Relaxed crystal structures

HfTiO4 (Cmmm), relaxed in r2SCAN+U:
{"group": "Cmmm", "cell": {"a": 6.636, "b": 6.692, "c": 3.106}, "sites": [["Ti", "2a", 0, 0, 0], ["Hf", "2c", 0.5, 0, 0.5], ["O", "4g", 0.2953, 0, 0], ["O", "4j", 0, 0.1872, 0.5]]}
